Relaxed point defects in CaZr4O9 (C2/m)

Each is one defect in a periodic cell, named by the atoms that it adds and removes. Nearby atoms may have rearranged, and its site needn't be the most stable one. Unless it was free, the lattice is the bulk crystal's, which may come from another functional.

Mn in place of one Zr atom (Ca8MnO72Zr31, charge +3, atomic moments summing to 1.9 μB), loosely relaxed in r2SCAN:
112
Lattice="-0.2296 -6.9457 6.1292 0.2296 -6.9457 -6.1292 16.3404 -5.2093 -0.0392" pbc="T T T"
Zr 9.78 -10.457 -5.452
O 13.14 -10.335 -5.286
Zr 3.676 -8.815 -5.04
O 5.69 -8.678 -5.02
O 10.601 -8.74 -4.673
O 15.691 -12.201 -4.531
Zr 13.655 -12.159 -4.317
Zr 6.455 -10.437 -3.596
Zr 6.407 -6.975 -3.593
O 2.199 -4.914 -3.584
O 4.358 -10.44 -3.53
O 4.148 -7.005 -3.544
O 2.357 -8.809 -3.372
O 9.356 -10.472 -3.247
Ca 0.128 -8.753 -3.226
O 9.387 -7.005 -3.248
Ca 16.408 -10.461 -3.138
O 14.184 -10.472 -2.852
O 14.273 -14 -2.837
O 7.167 -12.17 -2.82
O 7.202 -8.706 -2.842
O 12.247 -12.237 -2.558
Zr 10.145 -12.198 -2.464
Zr 10.104 -8.739 -2.466
O 12.199 -8.703 -2.491
Mn 2.837 -7.294 -2.282
Zr 2.848 -3.536 -1.943
Zr 2.824 -10.475 -1.827
O 1.085 -7.109 -1.85
O 0.796 -10.46 -1.634
O 3.127 -5.639 -1.577
O 0.766 -3.588 -1.586
O 6.073 -13.943 -1.393
O 5.966 -10.424 -1.385
O 6.005 -6.979 -1.442
O 5.947 -3.552 -1.393
Zr 12.893 -13.898 -1.287
Zr 12.929 -10.467 -1.156
O 3.507 -8.37 -1.193
Zr 12.841 -6.947 -1.207
O 10.847 -13.938 -1.068
O 10.864 -10.494 -1.058
O 10.813 -6.964 -1.051
O 3.653 -12.187 -0.986
O 14.262 -15.738 -0.818
O 8.855 -15.679 -0.724
O 8.84 -12.199 -0.72
O 8.863 -8.749 -0.713
O 8.855 -5.233 -0.712
Zr 6.783 -12.187 -0.632
Zr 6.802 -8.708 -0.63
Zr 6.809 -5.261 -0.637
O 13.88 -12.216 -0.497
O 13.851 -8.672 -0.476
O 13.935 -5.267 -0.523
Ca 15.845 -7.429 -0.308
Ca 15.937 -17.794 -0.177
Ca 16.044 -14.302 -0.182
Ca 0.783 -5.571 -0.079
O 2.682 -10.241 0.312
O 2.68 -3.804 0.324
O 2.535 -13.944 0.436
Zr 9.539 -13.952 0.686
Zr 9.554 -10.471 0.691
Zr 9.568 -6.976 0.7
O 2.437 -6.869 0.737
O 7.484 -13.947 0.806
O 7.467 -10.466 0.774
O 7.504 -6.992 0.759
O 7.473 -3.493 0.771
O 12.932 -14.086 0.872
O 12.732 -10.493 0.994
O 12.72 -6.969 1.012
O 5.472 -12.265 1.131
Zr 3.433 -12.122 1.104
O 5.459 -8.658 1.065
O 5.503 -5.282 1.083
Zr 3.421 -8.6 1.33
O 10.343 -12.222 1.442
O 15.459 -15.713 1.522
O 15.631 -12.263 1.46
O 10.348 -8.717 1.46
O 15.544 -8.743 1.53
Zr 3.518 -5.284 1.513
O 10.386 -5.231 1.456
Zr 13.587 -12.227 1.732
Zr 13.485 -8.748 1.818
Zr 13.42 -15.68 2.072
Zr 6.186 -10.476 2.517
Zr 6.256 -7.001 2.546
O 4.129 -10.446 2.552
O 4.164 -6.992 2.717
O 9.16 -10.46 2.864
O 2.135 -8.76 2.929
O 9.122 -6.979 2.886
Ca -0.071 -8.716 2.966
Ca -0.104 -5.247 2.972
O 2.121 -5.205 3.008
O 14.035 -10.535 3.206
O 14.044 -13.961 3.322
O 6.983 -12.2 3.282
O 6.956 -8.764 3.297
Zr 9.899 -12.202 3.638
O 11.997 -12.218 3.559
O 12.019 -8.758 3.591
Zr 9.916 -8.728 3.646
Zr 2.558 -7.013 4.416
O 0.49 -7.039 4.526
Zr 12.651 -10.536 4.789
O 10.618 -10.481 5.057
O 3.387 -8.782 5.127
Zr 6.56 -8.745 5.49

Mn in place of one Zr atom (Ca8MnO72Zr31, charge +1, atomic moments summing to 3.8 μB), loosely relaxed in r2SCAN:
112
Lattice="-0.2296 -6.9457 6.1292 0.2296 -6.9457 -6.1292 16.3404 -5.2093 -0.0392" pbc="T T T"
Zr 9.793 -10.461 -5.473
O 13.003 -10.458 -5.164
O 5.718 -8.716 -5.066
Zr 3.669 -8.731 -4.975
O 10.578 -8.725 -4.711
O 15.763 -12.227 -4.555
Zr 13.707 -12.2 -4.266
O 4.317 -10.462 -3.574
Zr 6.402 -10.454 -3.643
Zr 6.413 -6.993 -3.617
O 4.332 -7.006 -3.535
O 9.408 -10.462 -3.268
O 2.384 -8.629 -3.304
O 9.405 -6.991 -3.27
O 2.357 -5.406 -3.318
Ca 0.175 -8.709 -3.182
Ca 0.136 -5.272 -3.118
O 7.142 -12.191 -2.872
O 14.254 -10.462 -2.863
O 7.189 -8.74 -2.871
O 14.297 -13.95 -2.826
O 12.258 -12.214 -2.568
O 12.259 -8.7 -2.572
Zr 10.175 -12.193 -2.497
Zr 10.18 -8.725 -2.503
Mn 2.769 -7.035 -2.183
Zr 2.846 -10.396 -1.787
Zr 2.863 -3.622 -1.81
O 0.926 -7.069 -1.662
O 0.803 -10.473 -1.646
O 0.81 -3.616 -1.631
O 6.008 -13.943 -1.438
O 5.961 -10.441 -1.425
O 6.059 -6.987 -1.443
O 5.944 -3.551 -1.421
Zr 12.923 -6.941 -1.255
Zr 12.921 -13.916 -1.23
Zr 12.981 -10.44 -1.206
O 10.863 -13.935 -1.073
O 10.903 -10.461 -1.074
O 10.87 -6.976 -1.078
O 3.629 -12.178 -1.032
O 3.324 -8.434 -0.991
O 3.217 -5.587 -0.958
O 8.848 -15.679 -0.768
O 8.852 -12.184 -0.767
O 8.874 -8.732 -0.755
O 8.875 -5.248 -0.752
Zr 6.782 -12.195 -0.679
Zr 6.807 -8.727 -0.667
Zr 6.817 -5.257 -0.67
O 13.978 -15.65 -0.529
O 13.917 -12.202 -0.498
O 13.942 -8.667 -0.511
O 13.983 -5.22 -0.536
Ca 15.966 -7.45 -0.276
Ca 16.047 -17.875 -0.176
Ca 16.004 -14.343 -0.228
Ca 0.361 -5.65 -0.013
O 2.523 -13.941 0.413
O 2.546 -10.436 0.422
O 2.505 -3.565 0.443
O 7.488 -13.938 0.741
Zr 9.543 -13.937 0.658
O 7.486 -10.462 0.743
Zr 9.564 -10.459 0.653
Zr 9.566 -6.986 0.663
O 7.492 -3.515 0.743
O 2.113 -6.958 0.831
O 7.491 -7 0.754
O 12.787 -13.946 0.993
O 12.774 -10.446 0.987
O 5.44 -8.753 1.034
O 12.773 -6.974 0.984
O 5.469 -5.243 1.03
O 5.49 -12.226 1.063
Zr 3.439 -12.21 1.159
Zr 3.385 -8.734 1.226
Zr 3.428 -5.237 1.277
O 10.34 -12.201 1.416
O 10.354 -8.716 1.425
O 10.361 -5.252 1.428
O 15.574 -15.723 1.548
O 15.586 -12.213 1.522
O 15.586 -8.747 1.545
Zr 13.547 -12.193 1.803
Zr 13.521 -8.726 1.844
Zr 13.51 -15.686 1.861
Zr 6.155 -10.482 2.48
O 4.115 -6.99 2.546
Zr 6.178 -6.998 2.49
O 4.074 -10.516 2.562
O 9.183 -10.455 2.849
O 2.155 -8.775 2.878
Ca -0.04 -8.712 2.94
O 9.161 -6.982 2.865
O 2.125 -5.25 2.875
Ca -0.082 -5.233 3.016
O 14.087 -13.945 3.3
O 6.964 -12.186 3.253
O 14.051 -10.466 3.268
O 6.909 -8.752 3.256
Zr 9.942 -12.195 3.616
O 12.024 -12.194 3.552
Zr 9.939 -8.722 3.624
O 12.025 -8.723 3.555
Zr 2.622 -7.016 4.324
O 0.552 -7.054 4.495
Zr 12.706 -10.432 4.878
O 10.646 -10.452 5.049
O 3.397 -8.789 5.109
Zr 6.55 -8.74 5.451

Mn in place of one Zr atom (Ca8MnO72Zr31, charge -1, atomic moments summing to 3.9 μB), loosely relaxed in r2SCAN:
112
Lattice="-0.2296 -6.9457 6.1292 0.2296 -6.9457 -6.1292 16.3404 -5.2093 -0.0392" pbc="T T T"
Zr 9.785 -10.464 -5.48
O 12.943 -10.472 -5.138
O 5.769 -8.714 -5.095
Zr 3.695 -8.691 -4.987
O 10.55 -8.726 -4.722
O 15.752 -12.247 -4.493
Zr 13.688 -12.216 -4.266
Zr 6.416 -10.451 -3.664
O 2.13 -8.981 -3.677
Zr 6.386 -6.994 -3.655
O 4.361 -10.423 -3.62
O 4.312 -7.062 -3.609
O 9.407 -10.463 -3.272
O 9.409 -6.989 -3.276
O 2.365 -5.325 -3.302
Ca 16.391 -13.907 -2.98
Ca 0.131 -5.277 -3.039
O 14.185 -13.959 -2.875
O 7.172 -12.187 -2.881
O 14.232 -10.464 -2.854
O 7.191 -8.725 -2.894
O 12.234 -12.2 -2.566
O 12.234 -8.726 -2.584
Zr 10.174 -12.196 -2.5
Zr 10.185 -8.725 -2.508
Mn 2.802 -6.932 -2.165
Zr 2.81 -10.403 -1.974
Zr 2.912 -3.621 -1.832
O 0.876 -7.04 -1.663
O 0.756 -10.515 -1.608
O 0.827 -3.617 -1.569
O 6.016 -13.924 -1.454
O 5.987 -10.441 -1.452
O 6.054 -6.991 -1.475
Zr 12.955 -13.934 -1.197
Zr 12.954 -10.452 -1.199
O 3.282 -8.521 -1.182
Zr 12.958 -6.969 -1.213
O 10.872 -13.937 -1.075
O 10.874 -10.461 -1.068
O 10.874 -6.983 -1.08
O 3.581 -12.122 -1.05
O 3.585 -5.358 -0.991
O 8.845 -15.658 -0.782
O 8.854 -12.185 -0.772
O 8.868 -8.729 -0.767
O 8.847 -5.261 -0.78
Zr 6.782 -12.184 -0.69
Zr 6.8 -8.718 -0.69
Zr 6.779 -5.249 -0.699
O 13.914 -15.684 -0.485
O 13.921 -12.192 -0.485
O 13.844 -8.71 -0.467
O 13.947 -5.2 -0.513
Ca 15.987 -17.928 -0.144
Ca 0.286 -5.839 0.058
Ca 0.343 -9.236 0.175
Ca 0.487 -2.325 0.307
O 2.478 -13.902 0.408
O 2.511 -3.536 0.378
O 2.428 -10.359 0.466
Zr 9.555 -13.929 0.648
Zr 9.558 -10.456 0.649
Zr 9.569 -6.987 0.641
O 7.494 -13.906 0.731
O 7.478 -10.454 0.726
O 7.498 -7 0.73
O 2.223 -6.936 0.744
O 7.498 -3.52 0.721
O 12.722 -13.947 0.993
O 5.452 -12.21 1.021
O 12.729 -10.485 1.015
O 5.425 -8.699 0.979
O 12.706 -6.967 0.983
O 5.504 -5.259 1.043
Zr 3.388 -12.141 1.13
Zr 3.347 -8.604 1.186
Zr 3.419 -5.264 1.161
O 10.325 -12.195 1.412
O 10.34 -8.719 1.414
O 10.333 -5.25 1.414
O 15.575 -15.746 1.608
O 15.58 -12.299 1.621
O 15.543 -8.781 1.602
Zr 13.502 -15.692 1.829
Zr 13.532 -12.229 1.824
Zr 13.5 -8.731 1.799
Zr 6.141 -10.459 2.45
O 4.1 -10.486 2.53
Zr 6.181 -6.974 2.462
O 4.122 -6.971 2.554
O 9.176 -10.456 2.845
O 2.085 -8.767 2.832
O 2.106 -5.185 2.824
O 9.169 -6.983 2.855
Ca -0.102 -5.242 3.05
Ca 16.206 -13.972 3.171
O 6.919 -12.181 3.218
O 6.915 -8.728 3.213
O 13.988 -13.959 3.257
O 14.029 -10.487 3.291
Zr 9.944 -12.199 3.615
O 12.002 -12.19 3.558
O 11.999 -8.751 3.557
Zr 9.94 -8.72 3.616
Zr 2.616 -6.967 4.278
O 0.562 -7.01 4.519
O 5.756 -10.457 4.68
Zr 12.676 -10.439 4.885
O 10.611 -10.46 5.05
O 3.391 -8.722 5.094
Zr 6.558 -8.719 5.427

Mn in place of one Zr atom (Ca8MnO72Zr31, atomic moments summing to 2.9 μB), loosely relaxed in r2SCAN:
112
Lattice="-0.2296 -6.9457 6.1292 0.2296 -6.9457 -6.1292 16.3404 -5.2093 -0.0392" pbc="T T T"
Zr 9.784 -10.387 -5.458
O 12.967 -10.354 -5.113
O 5.781 -8.619 -5.074
Zr 3.74 -8.68 -4.991
O 10.562 -8.644 -4.704
O 15.771 -12.058 -4.555
Zr 13.717 -12.105 -4.313
Zr 6.378 -10.356 -3.642
O 2.173 -8.398 -3.628
O 4.332 -6.917 -3.584
Zr 6.421 -6.906 -3.621
O 4.324 -10.203 -3.542
O 2.342 -5.254 -3.411
O 9.414 -10.385 -3.267
O 9.406 -6.907 -3.261
Ca 0.155 -5.172 -3.14
Ca 16.403 -13.855 -3.023
O 14.21 -13.833 -2.863
O 7.136 -12.097 -2.886
O 7.203 -8.657 -2.874
O 14.28 -10.36 -2.807
O 12.24 -12.098 -2.563
O 12.241 -8.649 -2.563
Zr 10.174 -12.121 -2.496
Zr 10.172 -8.641 -2.499
Mn 2.739 -6.88 -2.297
Zr 2.887 -10.326 -1.849
Zr 2.863 -3.522 -1.833
O 0.931 -6.836 -1.703
O 0.813 -10.312 -1.618
O 0.812 -3.443 -1.612
O 6.06 -6.91 -1.454
O 6.025 -13.854 -1.435
O 5.971 -10.353 -1.424
Zr 12.958 -13.855 -1.196
Zr 12.902 -10.408 -1.224
O 3.247 -8.356 -1.225
Zr 12.969 -6.916 -1.198
O 10.879 -13.854 -1.072
O 10.851 -10.383 -1.059
O 10.891 -6.901 -1.07
O 3.348 -5.496 -1.124
O 3.697 -12.062 -1.035
O 8.853 -15.594 -0.762
O 8.847 -12.113 -0.77
Zr 6.786 -12.109 -0.68
Zr 6.808 -8.637 -0.671
O 8.872 -8.63 -0.747
Zr 6.794 -5.176 -0.662
O 8.863 -5.182 -0.749
O 13.926 -15.619 -0.501
O 13.917 -12.106 -0.489
O 13.934 -8.689 -0.498
O 13.868 -5.155 -0.47
Ca 15.923 -16.795 -0.246
Ca 15.952 -9.866 -0.204
Ca 0.434 -8.116 0.067
O 2.56 -13.852 0.345
Ca 0.5 -1.12 0.262
O 2.566 -10.312 0.397
O 2.58 -3.514 0.392
Zr 9.562 -13.851 0.658
O 7.508 -13.841 0.745
O 7.49 -10.372 0.738
Zr 9.557 -10.376 0.668
Zr 9.576 -6.905 0.656
O 7.485 -3.458 0.747
O 7.491 -6.897 0.751
O 2.208 -6.994 0.854
O 12.738 -13.848 0.994
O 12.763 -10.375 1.028
O 5.447 -8.638 1.009
O 12.736 -6.922 0.994
O 5.399 -5.17 1.02
Zr 3.457 -12.102 1.131
O 5.512 -12.135 1.061
Zr 3.317 -5.306 1.14
Zr 3.393 -8.635 1.28
O 10.33 -12.114 1.424
O 10.345 -8.641 1.432
O 10.356 -5.175 1.427
O 15.561 -15.544 1.597
O 15.575 -12.091 1.572
O 15.565 -8.599 1.614
Zr 13.531 -12.117 1.83
Zr 13.493 -15.56 1.871
Zr 13.495 -8.624 1.874
Zr 6.18 -10.396 2.481
Zr 6.188 -6.903 2.476
O 4.119 -10.433 2.553
O 4.132 -6.929 2.586
O 9.17 -10.376 2.862
O 2.129 -8.771 2.904
O 9.157 -6.905 2.865
O 2.191 -5.061 2.88
Ca -0.019 -5.193 2.977
Ca -0.111 -8.653 3.142
O 6.925 -8.653 3.24
O 14.005 -13.836 3.268
O 6.965 -12.106 3.258
O 14.091 -10.361 3.347
Zr 9.945 -12.117 3.63
O 12.016 -12.093 3.555
O 12.012 -8.659 3.565
Zr 9.943 -8.64 3.628
Zr 2.694 -6.881 4.283
O 0.622 -6.859 4.489
O 5.749 -10.399 4.702
Zr 12.663 -10.407 4.898
O 10.612 -10.384 5.061
O 3.427 -8.682 5.103
Zr 6.569 -8.651 5.441

Mn in place of one Zr atom (Ca8MnO72Zr31, charge +2, atomic moments summing to 1.1 μB), loosely relaxed in r2SCAN:
112
Lattice="-0.2296 -6.9457 6.1292 0.2296 -6.9457 -6.1292 16.3404 -5.2093 -0.0392" pbc="T T T"
Zr 9.795 -10.46 -5.457
O 12.958 -10.475 -5.152
Zr 3.682 -8.813 -5.042
O 5.698 -8.685 -5.034
O 10.587 -8.731 -4.691
O 15.731 -12.218 -4.517
Zr 13.672 -12.205 -4.247
Zr 6.454 -10.439 -3.61
O 4.164 -7.025 -3.563
Zr 6.415 -6.975 -3.604
O 2.227 -4.941 -3.567
O 4.36 -10.442 -3.531
O 2.359 -8.817 -3.372
O 9.376 -10.459 -3.253
O 9.403 -6.996 -3.253
Ca 0.128 -8.753 -3.216
Ca 16.414 -10.451 -3.127
O 14.21 -10.467 -2.852
O 7.189 -8.709 -2.854
O 14.279 -13.968 -2.799
O 7.167 -12.168 -2.835
O 12.228 -12.23 -2.552
O 12.237 -8.696 -2.557
Zr 10.148 -12.194 -2.481
Zr 10.167 -8.73 -2.486
Mn 2.855 -7.293 -2.285
O 1.117 -7.093 -1.86
Zr 2.851 -3.549 -1.93
Zr 2.815 -10.48 -1.83
O 0.77 -10.478 -1.608
O 3.202 -5.648 -1.588
O 0.794 -3.611 -1.572
O 6.015 -6.976 -1.453
O 6.079 -13.939 -1.403
O 5.97 -10.426 -1.393
O 5.956 -3.552 -1.4
Zr 12.878 -13.928 -1.227
Zr 12.963 -10.458 -1.184
O 3.517 -8.383 -1.198
Zr 12.889 -6.938 -1.249
O 10.83 -13.941 -1.067
O 10.885 -10.468 -1.064
O 10.844 -6.972 -1.066
O 3.654 -12.193 -1.003
O 8.847 -15.678 -0.732
O 8.844 -12.185 -0.732
O 8.869 -8.74 -0.738
Zr 6.823 -5.258 -0.65
O 8.868 -5.233 -0.735
Zr 6.793 -12.183 -0.646
Zr 6.814 -8.707 -0.647
O 13.921 -15.676 -0.519
O 13.891 -12.231 -0.488
O 13.871 -8.673 -0.486
O 13.958 -5.23 -0.516
Ca 15.853 -7.47 -0.319
Ca 15.992 -17.884 -0.155
Ca 15.861 -14.394 -0.234
Ca 0.675 -5.67 -0.032
O 2.702 -10.259 0.306
O 2.707 -3.789 0.317
O 2.532 -13.942 0.429
Zr 9.548 -13.94 0.687
Zr 9.561 -10.459 0.669
O 7.505 -6.99 0.745
Zr 9.574 -6.982 0.674
O 2.433 -6.87 0.73
O 7.489 -13.94 0.799
O 7.469 -10.456 0.761
O 7.48 -3.503 0.765
O 12.767 -13.948 1.007
O 12.748 -10.472 1.002
O 5.458 -8.652 1.049
O 12.737 -6.976 1.004
O 5.478 -12.265 1.113
Zr 3.445 -12.125 1.096
O 5.499 -5.284 1.066
Zr 3.421 -8.605 1.319
O 10.331 -12.199 1.436
O 10.342 -8.714 1.444
O 15.64 -12.228 1.471
O 15.559 -8.748 1.54
Zr 3.509 -5.283 1.494
O 10.346 -5.251 1.455
O 15.518 -15.727 1.559
Zr 13.567 -12.203 1.793
Zr 13.484 -8.738 1.846
Zr 13.446 -15.702 1.878
Zr 6.192 -10.473 2.505
O 4.14 -10.449 2.54
Zr 6.259 -6.997 2.529
O 4.165 -6.99 2.705
O 9.155 -10.455 2.859
O 2.151 -8.774 2.928
Ca -0.065 -8.72 2.93
O 9.11 -6.983 2.882
Ca 16.22 -10.454 2.96
O 2.112 -5.195 2.992
O 14.078 -13.94 3.322
O 6.973 -12.198 3.27
O 14.035 -10.486 3.267
O 6.945 -8.76 3.285
Zr 9.929 -12.191 3.625
O 12.007 -12.199 3.56
Zr 9.912 -8.724 3.636
O 11.997 -8.732 3.557
Zr 2.574 -7.024 4.399
O 0.516 -7.06 4.508
Zr 12.679 -10.45 4.878
O 10.624 -10.453 5.053
O 3.402 -8.779 5.123
Zr 6.567 -8.744 5.479

F in place of one O atom (Ca8FO71Zr32, charge +1), loosely relaxed in r2SCAN:
112
Lattice="-0.2296 -6.9457 6.1292 0.2296 -6.9457 -6.1292 16.3404 -5.2093 -0.0392" pbc="T T T"
Zr 9.797 -10.454 -5.481
F 2.313 -6.942 -5.348
O 13.009 -10.458 -5.148
O 5.708 -8.738 -5.081
Zr 3.646 -8.796 -4.849
O 10.588 -8.718 -4.711
O 15.769 -12.261 -4.546
Zr 13.724 -12.211 -4.261
Zr 6.427 -10.463 -3.664
Zr 6.39 -6.983 -3.664
O 4.347 -10.457 -3.6
O 4.302 -6.99 -3.648
O 9.402 -10.453 -3.279
O 9.405 -6.98 -3.28
O 2.366 -8.786 -3.23
Ca 0.165 -5.266 -3.15
O 2.374 -5.22 -3.217
Ca 0.158 -8.738 -3.141
O 7.2 -12.197 -2.885
O 7.17 -8.72 -2.888
O 14.269 -13.943 -2.839
O 14.277 -10.472 -2.833
O 12.253 -12.189 -2.558
O 12.255 -8.717 -2.561
Zr 10.165 -12.19 -2.506
Zr 10.165 -8.717 -2.507
Zr 2.833 -10.514 -1.799
Zr 2.851 -7.009 -1.826
Zr 2.831 -3.512 -1.789
O 0.779 -10.559 -1.65
O 0.789 -7.066 -1.666
O 0.776 -3.588 -1.641
O 5.992 -13.928 -1.46
O 5.985 -10.479 -1.451
O 5.994 -6.983 -1.465
Zr 12.942 -13.897 -1.222
Zr 12.935 -10.423 -1.226
Zr 12.935 -6.949 -1.23
O 10.879 -13.925 -1.078
O 10.873 -10.449 -1.08
O 10.873 -6.976 -1.081
O 3.65 -8.745 -1.014
O 3.658 -5.248 -1.011
O 3.449 -12.335 -0.874
O 8.865 -15.654 -0.763
O 8.865 -12.198 -0.762
O 8.856 -8.719 -0.771
O 8.855 -5.24 -0.773
Zr 6.794 -12.2 -0.681
Zr 6.778 -8.726 -0.699
Zr 6.777 -5.239 -0.7
O 13.986 -15.634 -0.517
O 13.979 -12.159 -0.514
O 13.976 -8.689 -0.519
O 13.989 -5.22 -0.527
Ca 16.103 -17.957 -0.199
Ca 16.12 -14.478 -0.168
Ca 16.089 -10.999 -0.198
Ca 16.061 -7.515 -0.186
O 2.437 -6.971 0.44
O 2.414 -10.417 0.462
O 2.435 -3.526 0.459
Zr 9.563 -6.981 0.645
O 7.486 -13.926 0.734
Zr 9.564 -13.926 0.655
O 7.5 -10.458 0.723
Zr 9.566 -10.453 0.65
O 7.496 -6.982 0.717
O 7.501 -3.504 0.722
O 12.779 -13.931 0.987
O 5.473 -12.174 1.046
O 12.775 -10.458 0.985
O 5.497 -8.726 1.041
O 12.775 -6.984 0.979
O 5.499 -5.241 1.045
Zr 3.426 -8.707 1.152
Zr 3.428 -5.246 1.154
Zr 3.411 -12.102 1.28
O 10.359 -12.189 1.418
O 10.359 -8.715 1.415
O 10.357 -5.245 1.415
O 15.554 -15.731 1.587
O 15.562 -12.262 1.575
O 15.547 -8.78 1.578
Zr 13.502 -15.684 1.867
Zr 13.506 -12.21 1.864
Zr 13.494 -8.737 1.866
O 4.114 -10.462 2.528
Zr 6.193 -10.449 2.464
O 4.125 -6.993 2.497
Zr 6.214 -6.984 2.46
O 2.162 -8.761 2.847
O 9.174 -6.981 2.848
O 2.166 -5.247 2.847
O 9.175 -10.453 2.851
Ca -0.061 -8.74 2.989
Ca -0.058 -5.259 2.969
O 6.937 -12.19 3.24
O 6.969 -8.715 3.242
O 14.052 -13.944 3.293
O 14.054 -10.474 3.291
Zr 9.938 -12.19 3.622
O 12.028 -12.192 3.567
Zr 9.937 -8.716 3.623
O 12.028 -8.723 3.57
Zr 2.65 -7.011 4.089
O 0.599 -7.062 4.463
O 5.753 -10.432 4.678
Zr 12.714 -10.426 4.902
O 10.649 -10.45 5.049
O 3.229 -8.594 5.257
Zr 6.563 -8.711 5.447

F in place of one O atom (Ca8FO71Zr32, charge -1), loosely relaxed in r2SCAN:
112
Lattice="-0.2296 -6.9457 6.1292 0.2296 -6.9457 -6.1292 16.3404 -5.2093 -0.0392" pbc="T T T"
Zr 9.807 -10.461 -5.503
O 12.98 -10.447 -5.156
F 2.287 -7.029 -5.235
O 5.707 -8.765 -5.09
Zr 3.636 -8.804 -4.821
O 10.583 -8.723 -4.73
O 15.811 -12.227 -4.619
Zr 13.774 -12.193 -4.347
Zr 6.42 -10.483 -3.674
Zr 6.377 -6.98 -3.672
O 4.351 -10.477 -3.574
O 4.33 -6.996 -3.635
O 9.411 -10.465 -3.3
O 9.409 -6.982 -3.304
O 2.375 -8.755 -3.193
O 2.338 -5.194 -3.18
Ca 0.163 -8.747 -3.116
Ca 0.132 -5.219 -3.127
O 14.265 -13.912 -2.887
O 7.197 -12.22 -2.9
O 14.259 -10.463 -2.88
O 7.165 -8.744 -2.901
O 12.253 -12.17 -2.583
O 12.225 -8.713 -2.591
Zr 10.189 -12.197 -2.527
Zr 10.147 -8.723 -2.528
Zr 2.801 -7.022 -1.817
Zr 2.953 -10.537 -1.739
O 0.721 -7.046 -1.652
Zr 2.78 -3.522 -1.739
O 0.813 -10.566 -1.646
O 0.708 -3.556 -1.564
O 5.964 -13.935 -1.459
O 5.984 -10.512 -1.459
O 6.031 -6.988 -1.474
Zr 12.932 -10.417 -1.27
Zr 12.892 -6.962 -1.256
Zr 12.981 -13.88 -1.24
O 10.902 -13.926 -1.094
O 10.865 -10.446 -1.101
O 10.838 -6.982 -1.099
O 3.68 -8.719 -1.014
O 3.656 -5.273 -1.006
O 8.88 -15.667 -0.785
O 3.182 -12.418 -0.792
O 8.881 -12.217 -0.786
O 8.844 -8.729 -0.784
O 8.862 -5.23 -0.786
Zr 6.812 -12.22 -0.68
Zr 6.761 -8.744 -0.705
Zr 6.782 -5.24 -0.704
O 13.958 -8.683 -0.552
O 13.908 -15.616 -0.505
O 13.975 -12.119 -0.528
O 13.873 -5.266 -0.509
Ca 16.093 -10.918 -0.163
Ca 15.967 -7.343 -0.171
Ca 0.532 -12.511 0.018
Ca 0.161 -9.191 0.009
O 2.387 -7.025 0.407
O 2.464 -3.566 0.479
Zr 9.58 -13.934 0.628
Zr 9.575 -10.453 0.629
Zr 9.557 -6.986 0.634
O 7.508 -13.963 0.709
O 7.522 -10.483 0.707
O 1.976 -10.438 0.656
O 7.507 -6.973 0.714
O 7.513 -3.511 0.716
O 12.749 -13.886 0.974
O 5.544 -12.224 1.046
O 12.743 -10.444 0.957
O 5.565 -8.738 1.048
O 12.747 -6.998 0.968
O 5.498 -5.255 1.034
Zr 3.431 -8.908 1.128
Zr 3.408 -5.335 1.135
Zr 3.438 -12.007 1.286
O 10.343 -12.189 1.398
O 10.358 -8.717 1.393
O 10.35 -5.253 1.395
O 15.517 -15.665 1.6
O 15.556 -12.224 1.589
O 15.53 -8.753 1.561
Zr 13.501 -15.652 1.8
Zr 13.499 -12.182 1.845
Zr 13.473 -8.73 1.846
Zr 6.197 -10.449 2.445
Zr 6.195 -7.01 2.442
O 4.134 -7.041 2.464
O 4.121 -10.437 2.625
O 9.191 -10.445 2.836
O 9.196 -6.99 2.839
O 2.162 -5.325 2.815
O 2.125 -8.792 2.895
Ca -0.095 -8.714 3.031
Ca -0.076 -5.238 3.031
O 6.957 -12.187 3.235
O 6.978 -8.72 3.25
O 14.023 -13.921 3.283
O 14.017 -10.467 3.251
O 12.002 -12.201 3.532
O 12.035 -8.708 3.538
Zr 9.931 -12.186 3.602
Zr 9.966 -8.718 3.614
Zr 2.644 -7.062 4.021
O 0.58 -7.047 4.488
O 5.78 -10.44 4.682
Zr 12.75 -10.434 4.914
O 10.669 -10.45 5.036
O 3.198 -8.598 5.289
Zr 6.568 -8.717 5.445
